Relaxed structures from a DFT study of As on Si's site next to As on Si's site in Si (Fd-3m)

They can include metastable forms and reference structures, such as a clean host or a free molecule. Learned potentials proposed many of the starting structures, and made any amorphous part.

A periodic cell (As2Si254), relaxed in HSEsol:
256
Lattice="-10.831 10.831 10.831 10.831 -10.831 10.831 10.831 10.831 -10.831" pbc="T T T"
Si 6.764 9.472 -6.763
Si 6.771 14.888 -6.765
As 11.569 8.862 -6.154
Si 10.832 5.422 -5.417
Si 8.128 8.125 -5.417
Si 5.415 10.834 -5.413
Si 13.595 8.043 -5.334
Si 10.749 10.889 -5.334
Si 14.891 4.059 -4.055
Si 6.768 6.775 -4.066
Si 4.06 9.48 -4.061
Si 6.766 12.184 -4.055
Si 4.057 14.9 -4.055
Si 12.198 6.721 -4.013
Si 9.427 9.491 -4.013
Si 8.129 5.422 -2.714
Si 13.537 5.368 -2.659
Si 5.412 8.125 -2.708
Si 10.832 8.125 -2.713
Si 2.706 10.833 -2.707
Si 8.074 10.83 -2.659
Si 5.412 13.544 -2.708
Si 2.704 16.255 -2.698
Si 14.894 1.353 -1.353
Si 6.776 4.069 -1.361
Si 4.058 6.773 -1.357
Si 9.481 6.775 -1.353
Si 14.891 6.763 -1.351
Si 4.059 12.187 -1.353
Si 9.469 12.184 -1.351
Si 12.18 4.029 -1.321
Si 6.736 9.473 -1.321
Si 12.178 9.472 -1.349
Si 1.349 14.895 -1.349
Si 0.029 0.015 0.006
Si 5.437 0.021 -0.022
Si 10.833 -0.001 0
Si 16.247 -0.002 0.001
Si 2.728 2.73 -0.022
Si 8.134 2.717 -0.009
Si 13.541 2.688 0.02
Si 5.423 5.427 -0.009
Si 10.831 5.416 0.003
Si 2.706 8.126 0
Si 8.123 8.125 0.003
Si 5.394 10.834 0.02
Si 2.705 13.54 0.001
Si -0.003 16.252 0.006
Si 4.079 -1.296 1.336
Si 20.313 -1.328 1.344
Si 1.411 1.372 1.336
Si 6.785 1.365 1.343
Si 4.071 4.078 1.343
Si 1.378 17.606 1.344
Si 9.478 -1.354 1.352
Si 12.185 1.341 1.367
Si 17.6 1.355 1.354
Si -1.343 4.055 1.35
Si 9.48 4.066 1.356
Si 14.894 4.061 1.355
Si 1.353 6.772 1.352
Si 6.772 6.773 1.356
Si 12.186 6.769 1.354
Si 4.048 9.478 1.367
Si 9.476 9.48 1.354
Si 1.35 12.185 1.353
Si 6.768 12.187 1.355
Si 4.061 14.894 1.354
Si 5.409 -2.677 2.693
Si 10.831 -2.708 2.707
Si 8.127 0.005 2.703
Si 13.54 -0.008 2.716
Si 18.946 -0.003 2.711
Si 0.029 2.702 2.693
Si 5.437 2.73 2.687
Si 10.833 2.708 2.709
Si 16.247 2.707 2.71
Si -2.7 5.406 2.711
Si 2.711 5.421 2.703
Si 8.127 5.421 2.709
Si 13.54 5.415 2.709
Si -0.001 8.124 2.707
Si 5.415 8.126 2.709
Si 10.83 8.123 2.706
Si 2.699 10.833 2.716
Si 8.122 10.833 2.709
Si -0.003 13.539 2.705
Si 5.414 13.54 2.71
Si 2.704 16.239 2.711
Si -0.082 18.874 2.651
As 2.637 -0.07 2.778
Si -1.349 1.365 4.036
Si 4.079 1.372 4.004
Si -1.404 17.552 4.048
Si 9.475 -4.059 4.061
Si 14.891 -4.062 4.06
Si 12.183 -1.358 4.066
Si 6.773 -1.349 4.057
Si 9.478 1.356 4.062
Si 14.892 1.355 4.065
Si 1.357 4.067 4.057
Si 6.777 4.071 4.062
Si 12.185 4.063 4.063
Si -1.353 6.768 4.061
Si 4.063 6.772 4.062
Si 9.479 6.773 4.063
Si -4.061 9.476 4.06
Si 1.349 9.477 4.066
Si 6.77 9.479 4.063
Si 12.18 9.473 4.062
Si -1.355 12.185 4.06
Si 4.062 12.185 4.065
Si 1.347 14.889 4.068
Si 6.764 14.895 4.066
Si 5.408 -5.41 5.418
Si 10.829 -5.413 5.414
Si 16.243 -5.415 5.414
Si 8.122 -2.706 5.414
Si 13.539 -2.708 5.416
Si 5.409 0.015 5.386
Si 10.831 0.001 5.416
Si -2.703 2.702 5.418
Si 2.721 2.702 5.386
Si 8.125 2.711 5.414
Si 13.538 2.712 5.419
Si -5.415 5.415 5.417
Si 0.001 5.416 5.414
Si 5.418 5.418 5.414
Si 10.832 5.418 5.416
Si -2.707 8.123 5.414
Si 2.708 8.124 5.416
Si 8.124 8.125 5.416
Si -0.001 10.833 5.416
Si 5.418 10.832 5.419
Si -2.708 13.536 5.414
Si 2.709 13.539 5.417
Si 9.476 -6.767 6.768
Si 14.889 -6.765 6.766
Si 6.767 -4.059 6.767
Si 12.183 -4.058 6.766
Si 9.475 -1.352 6.768
Si 4.071 -1.328 6.764
Si 1.378 1.364 6.764
Si 6.762 1.358 6.758
Si 12.184 1.356 6.771
Si -1.352 4.06 6.767
Si 4.065 4.055 6.758
Si 9.478 4.064 6.77
Si -4.06 6.769 6.768
Si 1.354 6.768 6.768
Si 6.771 6.771 6.77
Si 12.185 6.772 6.771
Si -6.768 9.477 6.767
Si -1.352 9.477 6.766
Si 4.063 9.477 6.77
Si 9.478 9.479 6.771
Si -4.059 12.183 6.766
Si 1.355 12.185 6.77
Si 6.776 12.181 6.776
Si -1.35 14.892 6.765
Si 10.831 -8.12 8.121
Si 8.121 -5.414 8.122
Si 13.536 -5.41 8.118
Si 5.408 -2.709 8.118
Si 10.829 -2.706 8.121
Si 2.704 -0.003 8.131
Si 8.113 -0.003 8.115
Si -0.003 2.702 8.118
Si 5.414 2.707 8.12
Si 10.828 2.709 8.124
Si -2.707 5.414 8.122
Si 2.704 5.406 8.115
Si 8.124 5.417 8.125
Si -5.413 8.125 8.121
Si 0.001 8.123 8.121
Si 5.416 8.122 8.124
Si 10.832 8.125 8.124
Si -8.12 10.836 8.118
Si -2.703 10.83 8.118
Si 2.709 10.831 8.124
Si 8.131 10.828 8.133
Si -5.408 13.548 8.112
Si 0 13.536 8.123
Si 5.42 13.537 8.123
Si 9.488 -9.473 9.484
Si 6.77 -6.77 9.478
Si 12.184 -6.76 9.469
Si 9.476 -4.06 9.475
Si 6.764 -1.358 9.475
Si 12.183 -1.352 9.476
Si 4.061 1.355 9.477
Si 9.47 1.35 9.47
Si -4.063 4.064 9.478
Si 1.349 4.057 9.475
Si 6.768 4.061 9.475
Si -6.766 6.781 9.484
Si -1.353 6.769 9.475
Si 4.057 6.763 9.47
Si 9.479 6.772 9.479
Si -9.474 9.482 9.472
Si -4.054 9.477 9.469
Si 1.354 9.476 9.476
Si 6.771 9.473 9.482
Si -6.76 12.196 9.461
Si -1.351 12.183 9.474
Si 8.126 -8.124 10.832
Si 5.42 -5.415 10.834
Si 10.831 -5.413 10.828
Si 2.709 -2.709 10.831
Si 8.122 -2.709 10.83
Si -0.003 0.003 10.831
Si 5.414 -0.002 10.83
Si 10.827 0.001 10.828
Si -2.708 2.713 10.834
Si 2.705 2.707 10.83
Si 8.123 2.706 10.826
Si -5.417 5.419 10.832
Si -0.003 5.415 10.83
Si 5.412 5.416 10.826
Si -2.706 8.125 10.828
Si 2.707 8.12 10.828
Si 8.128 8.122 10.837
Si -8.11 8.154 10.837
Si 6.776 -4.068 12.189
Si 4.062 -1.356 12.185
Si 9.475 -1.354 12.183
Si 1.35 1.355 12.185
Si 6.768 1.353 12.183
Si -1.361 4.069 12.189
Si 4.059 4.061 12.183
Si 9.469 4.059 12.186
Si -4.069 6.781 12.181
Si 1.353 6.769 12.183
Si 6.766 6.763 12.186
Si 4.061 9.475 12.184
Si 5.418 -2.711 13.538
Si 2.699 -0.008 13.537
Si 8.122 0 13.537
Si -0.004 2.712 13.538
Si 5.394 2.688 13.536
Si -2.718 5.424 13.542
Si 2.706 5.415 13.537
Si 8.074 5.368 13.54
Si 5.415 8.122 13.536
Si 4.063 -4.062 14.893
Si 4.048 1.341 14.892
Si -1.356 1.356 14.893
Si 6.736 4.029 14.897
Si 1.352 4.063 14.891
Si -6.76 6.775 14.867
Si 2.708 -2.708 16.246
Si -0.001 0.001 16.246
Si 5.415 -0.001 16.244
Si -2.709 2.709 16.248
Si 2.706 2.708 16.244
Si 1.353 1.356 17.598
